Relaxed structures from a DFT study of interstitial H near the interface of HfO2/SiO2 on Si(001)

They can include metastable forms and reference structures, such as a clean host or a free molecule. Learned potentials proposed many of the starting structures, and made any amorphous part.

A periodic cell (H5Hf33O130Si122, charge -1), relaxed in HSE06:
290
Lattice="10.8885 0 0 0 10.8885 0 1.0762 -0.3654 37.9438" pbc="T T T"
O 2.868 2.726 0.203
O 8.33 8.121 0.243
Si 4.041 3.855 0.307
Si 9.473 9.273 0.263
Si 2.014 7.057 0.373
Si 4.117 9.394 0.425
Si 1.604 1.731 0.451
Si 7.209 6.981 0.513
Si 7.518 1.806 0.585
Si 9.19 3.58 0.63
Si 0.258 8.158 1.54
Si 2.846 0.055 1.628
Si 8.503 0.027 1.715
Si 5.689 2.793 1.67
Si 3.039 5.475 1.721
Si 8.321 5.393 1.808
Si 5.646 8.208 1.753
Si 0.113 2.773 1.873
Si 4.29 1.385 2.98
Si 9.805 6.805 2.991
Si 1.545 9.535 2.999
Si 7.053 9.585 3.045
Si 1.578 4.171 3.072
Si 4.356 6.811 3.128
Si 9.798 1.298 3.198
Si 6.942 4.115 3.166
Si 5.652 0.038 4.378
Si 8.368 2.715 4.434
Si 2.948 2.75 4.369
Si 0.233 5.503 4.433
Si 2.93 8.199 4.38
Si 8.425 8.177 4.358
Si 0.277 -0.044 4.49
Si 5.662 5.48 4.533
Si 4.307 9.553 5.75
Si 1.629 1.383 5.775
Si 7.002 1.374 5.771
Si 4.27 4.091 5.793
Si 9.756 4.102 5.759
Si 7.082 6.849 5.792
Si 1.588 6.856 5.771
Si 9.755 9.505 5.784
Si 2.978 0.032 7.14
Si 8.385 0.009 7.095
Si 0.238 2.742 7.111
Si 5.661 2.742 7.12
Si 2.931 5.484 7.118
Si 8.419 5.461 7.143
Si 0.229 8.17 7.147
Si 5.687 8.205 7.118
Si 9.743 1.373 8.448
Si 4.343 1.392 8.501
Si 1.585 4.127 8.47
Si 7.027 4.095 8.473
Si 4.321 6.822 8.465
Si 9.77 6.817 8.515
Si 1.599 9.54 8.472
Si 7.052 9.561 8.482
Si 5.72 0.039 9.845
Si 11.087 -0.006 9.793
Si 8.376 2.718 9.819
Si 2.987 2.802 9.805
Si 5.678 5.461 9.828
Si 2.984 8.196 9.825
Si 8.395 8.19 9.846
Si 11.125 5.456 9.861
Si 1.601 1.389 11.029
Si 4.35 4.124 11.237
Si 9.71 4.093 11.162
Si 1.622 6.837 11.182
Si 7.014 6.833 11.186
Si 4.384 9.546 11.173
Si 9.739 9.551 11.223
Si 7.056 1.376 11.255
Si 2.997 0.099 12.37
Si 11.107 2.667 12.379
Si 8.358 5.473 12.529
Si 11.149 8.196 12.529
Si 8.363 -0.029 12.647
Si 5.707 2.75 12.62
Si 3.01 5.542 12.568
Si 5.713 8.194 12.604
Si 1.58 4.055 13.649
Si 1.701 9.621 13.716
Si 4.316 1.326 13.888
Si 9.832 1.33 13.856
Si 9.771 6.826 13.855
Si 7.025 4.152 13.992
Si 4.287 6.942 14.03
Si 7.049 9.492 14.112
Si 2.663 2.537 15.019
Si 10.984 5.202 14.99
Si 0.591 0.202 15.127
Si 8.77 2.988 15.076
Si 3.32 8.807 15.193
Si 5.143 10.418 15.188
Si 5.875 5.796 15.315
Si 8.3 7.847 15.395
O 1.593 1.419 15.528
O 9.879 4.105 15.549
O 7.111 6.783 15.696
H 0.883 5.819 16.077
O 8.239 2.192 16.39
O 3.075 3.336 16.363
O 11.259 10.298 16.542
H 5.417 -0.034 16.585
O 5.148 5.514 16.741
O 2.553 8.729 16.664
O 9.016 8.077 16.849
Si 1.343 9.419 17.528
O 6.49 3.568 17.654
Si 7.894 2.795 17.857
Si 2.617 3.385 17.921
O 10.171 5.939 17.918
H 8.494 10.362 17.907
O 1.109 3.997 18.047
Si 5.355 4.642 18.09
Si 9.871 7.509 18.123
O 11.284 8.288 18.172
O 9.243 3.562 18.319
O 2.679 1.908 18.536
O 3.864 4.199 18.57
Si 10.54 4.513 18.606
O 1.991 10.304 18.707
O 7.523 1.612 18.861
Si 7.98 0.091 19.131
O 6.021 5.378 19.343
Si 2.076 0.81 19.547
O 9.051 7.71 19.514
O 6.683 10.148 19.644
O 0.572 1.31 19.898
O 9.177 0.192 20.218
O 10.666 4.682 20.187
O 2.928 0.679 20.896
Si 6.373 4.946 20.875
Si 10.336 0.977 20.996
O 7.793 4.202 21.054
Si 9.133 7.849 21.134
Hf 6.226 9.615 21.45
O 5.207 3.952 21.473
O 10.314 8.752 21.603
O 3.466 5.894 21.67
O 6.341 6.311 21.669
Hf 9.644 4.395 21.807
O 7.727 8.354 21.815
O 9.939 2.331 21.853
O 1.84 7.93 21.95
O 9.213 6.443 21.975
O 4.487 8.43 22.067
O 2.787 3.264 22.249
O 7.414 0.026 22.274
O 10.92 0.19 22.282
Si 3.892 4.438 22.264
Si 3.267 7.361 22.321
O 4.966 -0.113 22.717
Hf 3.185 1.098 22.834
Hf 0.722 9.197 23.027
O 11.199 4.789 23.146
Hf 7.452 6.636 23.294
O 2.521 10.062 23.381
O 1.489 1.834 23.684
Hf 6.515 0.916 23.75
O 4.864 2.183 23.789
Hf 10.369 1.537 23.895
O 3.765 4.72 23.903
O 8.31 2.116 24.027
O 8.782 4.884 23.954
O 6.399 5.008 23.95
O 3.357 7.316 24.027
Hf 1.786 3.844 24.166
O 5.895 7.645 24.207
Hf 4.391 9.288 24.162
O 11.454 7.816 24.539
Hf 10.346 6.042 24.709
O 10.556 -0.227 24.753
O 8.714 7.46 24.777
O 6.161 10.191 24.943
Hf 7.466 3.675 25.096
Hf 5.007 5.989 25.058
O 3.68 0.422 25.159
O 10.925 3.061 25.259
O 1.304 5.514 25.452
O 6.565 1.697 25.729
Hf 4.487 2.285 25.836
O 2.631 3.039 25.91
Hf 2.086 7.351 25.974
O 3.626 8.821 26.034
O 5.535 4.073 26.075
O 6.663 6.282 26.42
O 3.67 6.09 26.536
O 9.722 6.005 26.605
O 8.532 9.797 26.563
Hf 8.247 7.595 26.754
Hf 10.457 10.466 26.778
Hf 6.756 -0.21 26.851
O 1.386 0.803 26.904
O 1.192 9.137 26.854
Hf 2.958 10.51 26.925
O 7.94 3.779 27.01
O 9.864 1.486 27.099
Hf 0.853 2.741 27.138
O 4.644 0.893 27.448
O 6.423 8.837 27.605
Hf 6.446 4.92 27.976
O 9.909 7.944 28.021
O 1.832 6.91 28.056
O 10.339 3.928 28.243
O 7.23 1.105 28.318
O 2.177 3.803 28.331
Hf 8.819 2.516 28.437
Hf 3.278 5.506 28.495
O 4.834 3.649 28.55
O 7.979 6.17 28.611
Hf 9.903 5.884 28.736
O 5.131 6.398 28.888
O 2.708 9.701 28.873
O 10.565 10.342 28.895
Hf 11.653 8.533 28.963
Hf 5.534 1.858 29.273
O 0.88 1.879 29.423
Hf 5.705 8.337 29.423
O 7.234 3.46 29.482
O 5.319 10.463 29.72
O 3.665 1.491 29.979
O 10.993 6.971 30.131
Hf 2.321 2.992 30.207
O 9.229 1.883 30.333
O 2.812 5.145 30.393
O 7.316 8.234 30.417
Hf 3.499 10.339 30.547
Hf 10.847 0.495 30.604
O 9.496 4.631 30.815
O 4.334 8.463 30.931
O 0.909 9.366 30.892
O 5.823 2.46 31.316
Hf 7.889 3.238 31.441
O 1.888 0.831 31.673
O 1.041 3.688 31.701
Si 10.556 4.488 32.005
Si 7.673 8.424 31.973
O 3.495 3.421 32.07
O 7.039 4.923 32.139
Hf 11.126 7.868 32.127
O 9.134 7.87 32.229
O 9.847 0.076 32.311
O 2.357 7.224 32.304
O 7.422 9.964 32.376
Hf 2.478 5.199 32.469
Si 4.783 2.606 32.557
O 11.208 5.819 32.631
O 7.806 1.718 32.708
O 6.477 7.599 32.801
O 3.197 9.85 32.756
Si 8.388 0.248 32.967
Si 2.699 0.474 33.046
O 4.186 1.158 32.984
O 4.704 5.962 32.991
Hf 4.028 7.961 32.979
O 9.779 3.589 33.145
Si 6.35 5.95 33.135
O 5.391 3.323 33.894
O 11.169 8.699 33.945
O 1.886 0.771 34.378
O 2.403 5.213 34.443
O 8.252 0.064 34.596
O 7.165 5.852 34.551
Si 9.977 3.439 34.789
O 3.395 7.632 34.853
O 11.496 2.883 35.16
O 8.79 2.506 35.326
O 9.609 4.907 35.35
O 9.245 7.46 35.286
O 3.465 2.528 35.405
Si 5.089 2.789 35.409
Si 10.742 8.133 35.374
Si 1.937 1.944 35.497
Si 8.464 6.062 35.506
Si 2.425 6.465 35.453
Si 7.799 1.246 35.591
O 6.188 1.577 35.558
O 11.811 6.992 35.777
O 10.789 9.224 36.617
O 5.425 3.795 36.654
O 2.863 5.901 36.922
O 1.86 1.25 36.964
O 7.844 6.012 37.011
O 8.127 0.788 37.102
H 5.84 9.6 37.16
H 10.757 3.647 37.253
O 4.111 7.895 37.908

A periodic cell (H9Hf66O260Si244, charge +1), relaxed in HSE06:
579
Lattice="10.8885 10.8885 0 -10.8885 10.8885 0 1.0762 -0.3654 37.9438" pbc="T T T"
O -2.563 8.113 0.221
O -8.029 13.613 0.168
O 2.859 13.615 0.166
O -2.561 19.001 0.222
Si -1.42 9.264 0.262
Si -6.851 14.736 0.289
Si 4.037 14.737 0.287
Si -1.418 20.153 0.264
Si 1.599 1.727 0.423
Si 2.012 7.052 0.37
Si -6.779 9.393 0.433
Si 4.112 9.39 0.429
Si 1.6 12.616 0.421
Si 2.011 17.942 0.372
Si -3.682 6.972 0.497
Si -3.68 17.861 0.498
Si -1.706 3.574 0.621
Si -3.377 12.684 0.578
Si 7.512 12.683 0.578
Si -1.706 14.463 0.622
Si 0.25 8.147 1.544
Si 0.25 19.037 1.549
Si -8.058 10.944 1.63
Si 2.833 10.944 1.623
Si 3.031 5.461 1.716
Si -5.249 8.193 1.748
Si 5.64 8.193 1.748
Si -2.4 10.904 1.714
Si 8.489 10.904 1.716
Si -5.212 13.669 1.664
Si 5.677 13.669 1.661
Si 3.032 16.35 1.715
Si -2.575 5.386 1.803
Si -2.575 16.275 1.806
Si 0.106 2.762 1.858
Si 0.106 13.651 1.856
Si -1.097 6.795 2.993
Si -9.36 9.535 3.005
Si 1.531 9.534 2.995
Si -3.85 9.573 3.045
Si 7.039 9.572 3.046
Si -6.613 12.269 2.982
Si 4.275 12.268 2.978
Si -1.097 17.684 2.996
Si 1.565 4.16 3.066
Si -6.544 6.801 3.124
Si 4.345 6.801 3.124
Si 1.564 15.049 3.065
Si -1.101 1.293 3.193
Si -3.961 4.109 3.159
Si -1.101 12.181 3.19
Si -3.961 14.997 3.16
Si -2.537 2.71 4.434
Si 0.216 5.49 4.435
Si -7.972 8.191 4.384
Si -2.479 8.166 4.365
Si 2.915 8.192 4.38
Si -5.254 10.916 4.382
Si 5.634 10.918 4.38
Si -7.957 13.631 4.378
Si -2.536 13.597 4.433
Si 2.932 13.631 4.374
Si 0.218 16.378 4.437
Si -2.479 19.055 4.369
Si -5.243 5.469 4.534
Si 5.644 5.47 4.536
Si -10.632 10.84 4.502
Si 0.26 10.837 4.49
Si -1.153 4.095 5.767
Si 4.255 4.084 5.802
Si -3.828 6.839 5.798
Si 1.571 6.848 5.772
Si -6.598 9.545 5.757
Si -1.15 9.5 5.788
Si 4.288 9.546 5.753
Si -9.277 12.265 5.788
Si -3.903 12.254 5.775
Si 1.608 12.263 5.779
Si 6.983 12.255 5.775
Si -1.153 14.982 5.767
Si 4.253 14.972 5.799
Si -3.828 17.726 5.801
Si 1.572 17.734 5.776
Si -1.155 20.387 5.799
Si 0.214 2.736 7.129
Si 2.909 5.477 7.13
Si -5.223 8.193 7.133
Si 5.662 8.196 7.131
Si -2.523 10.887 7.106
Si 8.357 10.892 7.115
Si -5.247 13.619 7.136
Si 0.217 13.619 7.125
Si 5.641 13.622 7.134
Si 2.914 16.363 7.132
Si -2.494 5.451 7.157
Si 0.208 8.16 7.156
Si -7.93 10.908 7.156
Si 2.955 10.91 7.151
Si -2.492 16.339 7.159
Si 0.213 19.049 7.16
Si -1.167 1.364 8.467
Si -3.886 4.086 8.49
Si 1.563 4.126 8.489
Si -6.59 6.813 8.485
Si -1.145 6.814 8.528
Si 4.298 6.812 8.481
Si -9.311 9.531 8.491
Si 1.571 9.535 8.484
Si -3.859 9.552 8.496
Si 7.015 9.551 8.505
Si -6.567 12.269 8.52
Si -1.173 12.256 8.464
Si 4.313 12.273 8.515
Si -3.884 14.972 8.491
Si 1.561 15.007 8.484
Si -1.138 17.697 8.527
Si 2.952 2.785 9.826
Si 2.95 8.189 9.846
Si 0.168 10.87 9.815
Si 11.064 10.872 9.819
Si 8.354 13.6 9.841
Si 2.959 13.68 9.831
Si -5.236 5.449 9.854
Si 5.65 5.449 9.851
Si 0.2 5.452 9.885
Si -7.931 8.184 9.852
Si -2.524 8.178 9.872
Si 8.376 8.187 9.862
Si -5.186 10.915 9.87
Si 5.681 10.929 9.879
Si -2.536 13.598 9.852
Si 0.215 16.334 9.882
Si 1.566 1.381 11.065
Si 1.547 12.28 11.052
Si -1.203 4.085 11.193
Si -3.901 6.821 11.216
Si 1.603 6.83 11.214
Si 7.001 6.823 11.191
Si -6.53 9.538 11.193
Si 4.348 9.516 11.208
Si -1.197 14.975 11.19
Si 1.592 17.712 11.21
Si 4.316 4.104 11.252
Si 9.716 9.54 11.252
Si -1.193 9.557 11.252
Si -3.851 12.25 11.29
Si 7.04 12.252 11.278
Si 4.321 14.998 11.267
Si 0.178 2.654 12.423
Si -7.917 10.977 12.395
Si 2.956 11.029 12.418
Si 0.184 13.551 12.438
Si -2.552 5.463 12.564
Si 2.965 5.507 12.597
Si -5.207 8.184 12.628
Si 0.168 8.171 12.586
Si 5.71 8.183 12.62
Si -5.22 13.619 12.646
Si 5.7 13.629 12.644
Si -2.544 16.367 12.553
Si 2.974 16.413 12.601
Si 0.228 19.065 12.568
Si -2.557 10.844 12.716
Si 8.346 10.854 12.682
Si 1.845 9.421 13.618
Si 1.532 4.039 13.702
Si -9.216 9.608 13.735
Si 1.541 14.939 13.702
Si -1.17 6.798 13.947
Si -6.608 12.204 13.925
Si -1.076 12.204 13.918
Si 4.316 12.218 13.93
Si 9.793 12.213 13.919
Si -1.152 17.709 13.916
Si -3.87 4.131 14.025
Si -6.632 6.929 14.046
Si 4.284 6.907 14.003
Si -3.887 15.033 13.98
Si 7.031 9.48 14.138
Si -3.891 9.476 14.155
Si 2.647 13.417 15.05
Si 2.624 2.518 15.065
Si 0.054 5.169 15.07
Si -2.195 13.875 15.141
Si 0.042 16.068 15.053
Si 0.565 0.183 15.155
Si -2.162 2.964 15.179
Si -7.61 8.781 15.215
Si -5.792 10.407 15.232
Si 5.143 10.417 15.228
Si -5.036 5.771 15.314
Si 5.868 5.765 15.316
Si 3.375 8.746 15.253
Si -2.654 7.849 15.469
Si 8.255 7.846 15.46
O 1.672 12.19 15.508
O 1.564 1.395 15.59
O -1.055 14.961 15.626
O -1.042 4.075 15.658
O -3.827 6.766 15.773
O 7.066 6.774 15.756
Si 0.204 11.578 15.826
H 0.818 16.686 16.147
H 0.839 5.801 16.15
O 0.502 10.022 16.251
O 3.037 3.337 16.402
O 3.024 14.231 16.398
O -2.794 13.126 16.46
O 8.159 13.081 16.499
H -5.509 10.835 16.631
H 5.408 10.839 16.632
O 0.32 21.137 16.55
O 5.128 5.398 16.711
O 2.606 8.546 16.703
O 5.113 16.287 16.712
O 2.496 19.548 16.678
O -1.971 8.118 16.943
O -1.972 19 16.941
H -0.362 12.239 17.017
Si 1.354 9.29 17.452
Si 1.292 20.26 17.53
Si 2.565 3.398 17.95
Si 2.565 14.298 17.949
O -4.462 14.416 17.928
O 6.446 14.418 17.882
O -0.86 5.925 17.97
Si -3.059 13.614 17.985
Si 7.842 13.605 17.999
O -0.863 16.824 17.973
O 1.043 3.991 18.061
Si 5.291 4.654 18.131
O 1.044 14.892 18.058
Si 5.304 15.533 18.12
Si -1.088 7.513 18.178
O 0.363 8.238 18.158
Si -1.098 18.412 18.191
O 0.342 19.145 18.21
O -1.694 14.386 18.437
O -1.692 3.494 18.471
O 2.632 12.811 18.547
O 3.793 4.242 18.618
Si -0.41 4.505 18.636
O 1.938 10.307 18.558
O -8.233 12.808 18.565
O 3.809 15.112 18.619
Si -0.416 15.401 18.629
O -8.917 10.278 18.679
O -3.403 12.37 18.926
O 7.452 12.387 18.955
O -4.943 5.563 19.284
O 5.928 5.582 19.29
Si 2.038 11.649 19.48
Si -8.83 11.664 19.52
O -1.84 7.773 19.611
O -1.871 18.653 19.618
O 0.552 1.27 19.884
O 0.531 12.125 19.858
O -4.241 10.083 19.959
O 6.655 10.079 19.97
O -0.195 4.746 20.203
Si -3.372 11.439 20.238
Si 7.523 11.436 20.248
O -0.207 15.624 20.198
O 9.117 11.153 20.439
O -1.783 11.139 20.454
Si -4.513 5.194 20.806
O 2.903 11.456 20.819
Si -4.519 16.087 20.806
O -7.964 11.495 20.862
Si -0.515 11.915 21.049
Si -0.509 1.038 21.054
O -3.075 4.538 21.085
O -3.081 15.424 21.075
Si -1.691 8 21.217
Si -1.697 18.886 21.22
Hf -4.903 8.807 21.293
Hf 5.986 8.806 21.304
O -5.627 15.065 21.434
O 5.267 15.06 21.429
O -4.521 6.669 21.494
O 6.371 6.67 21.502
O -0.533 8.958 21.612
O -3.843 12.118 21.614
O 7.06 12.103 21.632
O -0.533 19.84 21.607
O 3.232 5.774 21.671
O 3.238 16.661 21.664
Hf -1.184 4.473 21.828
Hf -1.193 15.357 21.826
O -0.863 2.424 21.89
O -6.745 8.24 21.869
O 4.139 8.239 21.852
O -0.861 13.307 21.877
O -3.042 8.569 22.02
O 7.848 8.57 22.036
O -1.582 6.584 22.055
O 1.549 7.721 22.149
O 2.846 14.043 22.142
O -1.585 17.469 22.057
O 2.841 3.165 22.176
Si 3.873 4.388 22.199
Si 3.874 15.269 22.185
O 1.55 18.605 22.15
O 0.141 0.288 22.334
O 0.155 11.178 22.327
Si 3.009 7.207 22.368
Si 3.01 18.09 22.368
O -5.478 10.269 22.572
O 5.396 10.274 22.575
Hf 3.125 11.936 22.741
Hf -7.761 11.941 22.78
O 0.38 4.819 23.146
Hf 0.694 9.249 23.132
O 0.378 15.698 23.141
Hf 0.693 20.136 23.129
Hf -3.319 6.649 23.321
O -8.299 9.972 23.276
O 2.59 9.979 23.269
Hf -3.318 17.541 23.327
Hf 6.567 11.749 23.523
Hf -4.317 11.753 23.515
O -6.005 12.839 23.57
O 4.87 12.827 23.562
O 1.573 1.834 23.719
O 1.586 12.72 23.707
O -4.427 5.023 23.819
O 3.828 15.495 23.839
O -4.426 15.916 23.824
O 3.831 4.621 23.851
O -2.043 4.881 23.938
Hf -0.455 12.445 23.944
O -2.042 15.767 23.937
Hf -0.461 1.556 23.953
O 3.344 7.236 24.039
O -5.015 7.622 24.038
O 5.871 7.629 24.037
O -2.487 12.886 23.988
O 8.397 12.887 23.999
O 3.346 18.111 24.039
Hf -6.45 9.209 24.125
Hf 4.432 9.218 24.137
Hf 1.834 3.844 24.178
Hf 1.835 14.73 24.173
Hf -0.472 6.046 24.729
O 0.566 7.843 24.661
O -0.25 10.629 24.731
O 10.636 10.625 24.735
Hf -0.471 16.933 24.726
O 0.568 18.729 24.658
O -2.168 7.452 24.777
O -2.165 18.342 24.78
O -4.677 10.173 24.888
O 6.217 10.168 24.89
Hf 5.035 5.936 24.99
Hf -3.398 14.51 25.013
Hf 7.487 14.51 25.014
Hf 5.032 16.816 24.985
O -7.186 11.235 25.062
O 3.707 11.22 25.072
O 0.108 3.078 25.259
O 0.111 13.959 25.253
O 1.369 16.383 25.447
O 1.367 5.498 25.454
O -4.318 12.582 25.517
O 6.561 12.582 25.517
Hf -6.358 13.091 25.706
Hf 4.522 13.085 25.698
O 2.707 3.019 25.89
O 2.702 13.908 25.889
O -5.311 14.911 25.928
O 5.571 14.907 25.924
Hf 2.149 7.328 26.013
O -7.188 8.787 26.02
O 3.702 8.784 26.032
Hf 2.15 18.216 26.009
O -4.199 6.28 26.323
O 6.691 6.284 26.326
O 3.746 6.038 26.507
O -2.283 9.779 26.514
O 8.605 9.779 26.519
O 3.747 16.926 26.505
O -1.111 6.008 26.604
O -1.105 16.897 26.602
Hf -4.065 10.657 26.749
Hf -2.594 7.593 26.779
Hf 8.298 7.593 26.782
Hf -0.365 10.442 26.789
Hf 10.523 10.44 26.79
Hf 6.822 10.655 26.754
O 1.453 0.785 26.859
O -2.914 3.765 26.908
O 1.275 9.133 26.873
Hf -7.874 10.482 26.91
Hf 3.014 10.481 26.919
O 1.454 11.673 26.86
O -2.91 14.655 26.907
O 1.276 20.021 26.871
O -0.963 12.357 27.044
O 9.925 12.357 27.044
Hf 0.931 2.723 27.162
Hf 0.931 13.61 27.162
O -6.201 11.798 27.343
O 4.683 11.806 27.347
O -4.386 8.838 27.561
O 6.503 8.837 27.562
Hf -4.385 4.933 27.896
Hf -4.383 15.819 27.896
O -0.92 7.943 28.018
O -0.917 18.832 28.018
O 1.935 6.911 28.066
O 1.934 17.798 28.063
O -0.511 3.926 28.202
O -3.635 12.041 28.177
O 7.252 12.042 28.177
O -0.509 14.814 28.201
O 2.236 3.796 28.32
O 2.237 14.683 28.32
Hf -2.023 13.398 28.38
Hf 8.865 13.398 28.38
Hf 3.374 5.479 28.493
O -2.871 6.187 28.544
O -5.984 14.58 28.467
O 4.903 14.587 28.471
Hf 3.374 16.368 28.493
O -2.867 17.074 28.543
Hf -0.939 5.87 28.746
Hf -0.934 16.758 28.745
O -5.678 6.414 28.843
O 5.213 6.41 28.845
O -8.118 9.726 28.871
O 2.766 9.726 28.879
O -0.272 10.338 28.867
O 10.618 10.337 28.869
Hf 0.825 8.521 28.976
Hf 0.829 19.41 28.974
Hf -5.299 12.779 29.202
Hf 5.588 12.784 29.199
O 0.916 1.88 29.361
Hf 5.766 8.348 29.393
Hf -5.123 8.351 29.392
O 0.916 12.768 29.361
O -3.596 14.367 29.409
O 7.292 14.366 29.409
O -5.491 10.5 29.649
O 5.398 10.497 29.645
O -7.165 12.408 29.899
O 3.725 12.409 29.901
O 0.17 6.946 30.111
O 0.172 17.837 30.11
Hf 2.351 2.982 30.205
Hf 2.35 13.871 30.205
O -1.629 12.767 30.267
O 9.259 12.766 30.266
O 2.89 5.116 30.377
O -3.515 8.231 30.381
O 7.375 8.229 30.38
O 2.888 16.006 30.376
Hf -7.288 10.379 30.524
Hf 3.605 10.38 30.526
Hf -0.002 11.383 30.583
Hf 10.887 11.384 30.582
O -1.349 4.651 30.766
O -1.347 15.541 30.765
O -6.475 8.498 30.899
O 4.416 8.498 30.902
O 0.896 9.368 30.883
O 0.906 20.257 30.881
O -5.036 13.388 31.246
O 5.853 13.387 31.246
Hf -2.964 14.139 31.399
Hf 7.923 14.137 31.399
O 1.94 0.858 31.607
O 1.938 11.745 31.607
O 1.065 3.696 31.669
O 1.065 14.584 31.671
Si -3.175 8.42 31.946
Si 7.716 8.419 31.945
Si -0.304 4.502 31.978
Si -0.303 15.392 31.978
O 3.513 3.4 32.062
O -3.816 4.928 32.098
Hf 0.271 7.872 32.14
O 3.513 14.288 32.062
O -3.814 15.817 32.099
Hf 0.275 18.762 32.139
O -1.716 7.856 32.198
O -1.713 18.747 32.197
O 2.403 7.223 32.26
O -3.421 9.963 32.333
O 7.469 9.962 32.331
O -1.009 10.996 32.28
O 9.881 10.995 32.279
O 2.404 18.112 32.26
Hf 2.519 5.198 32.46
Si -6.061 13.493 32.514
Si 4.827 13.491 32.513
Hf 2.521 16.087 32.461
O 0.356 5.822 32.617
O -3.069 12.608 32.64
O 7.821 12.608 32.639
O 0.358 16.712 32.616
O -7.68 9.85 32.7
O 3.207 9.849 32.7
O -4.376 7.598 32.764
O 6.515 7.598 32.764
Si -2.475 11.148 32.932
Si 8.415 11.147 32.932
O -6.644 12.017 32.883
O 4.243 12.015 32.88
O 4.737 5.965 32.955
Hf -6.827 7.966 32.961
Hf 4.06 7.965 32.962
Si -8.152 11.371 32.996
Si 2.735 11.37 32.995
O 4.736 16.852 32.954
O -1.102 3.599 33.098
Si -4.505 5.95 33.103
Si 6.385 5.951 33.104
O -1.102 14.489 33.097
O 0.296 8.714 33.936
O -5.462 14.197 33.856
O 5.427 14.194 33.855
O 0.297 19.604 33.936
O 1.92 0.788 34.318
O 1.919 11.677 34.317
O 2.443 5.221 34.422
O 2.443 16.11 34.423
O -3.698 5.849 34.518
O -3.697 16.738 34.519
O -2.618 10.967 34.556
O 8.271 10.966 34.556
Si -0.895 3.441 34.753
O 3.421 7.636 34.821
Si -0.895 14.331 34.752
O 3.423 18.525 34.821
O 0.626 2.885 35.109
O 0.626 13.775 35.108
O -1.258 4.909 35.311
O -1.625 7.461 35.261
O -2.085 13.398 35.277
O 3.489 13.413 35.349
O 8.803 13.397 35.278
O -1.256 15.799 35.31
O -1.624 18.35 35.261
O 3.489 2.525 35.351
Si 2.451 6.472 35.44
Si -0.132 8.138 35.368
Si -5.777 13.676 35.382
Si 5.112 13.675 35.382
Si 2.452 17.362 35.44
Si -0.131 19.027 35.369
Si 1.958 1.949 35.458
Si -2.404 6.061 35.486
O -4.681 12.462 35.526
O 6.208 12.461 35.527
Si 1.958 12.838 35.456
Si -2.403 16.951 35.487
Si -3.07 12.138 35.569
Si 7.819 12.136 35.569
O 0.946 6.995 35.739
O 0.946 17.884 35.739
O -0.086 9.216 36.615
O -5.454 14.676 36.633
O 5.434 14.676 36.631
O -0.085 20.105 36.616
O 1.874 1.25 36.919
O 2.876 5.908 36.906
O 1.874 12.14 36.917
O 2.876 16.798 36.908
O -3.029 6.003 36.985
O -3.027 16.892 36.986
O -2.74 11.684 37.075
O 8.149 11.682 37.075
H -0.148 3.635 37.238
H -5.057 9.606 37.17
H 5.835 9.599 37.164
H -0.15 14.527 37.238
O -6.788 7.899 37.907
O 4.102 7.896 37.906
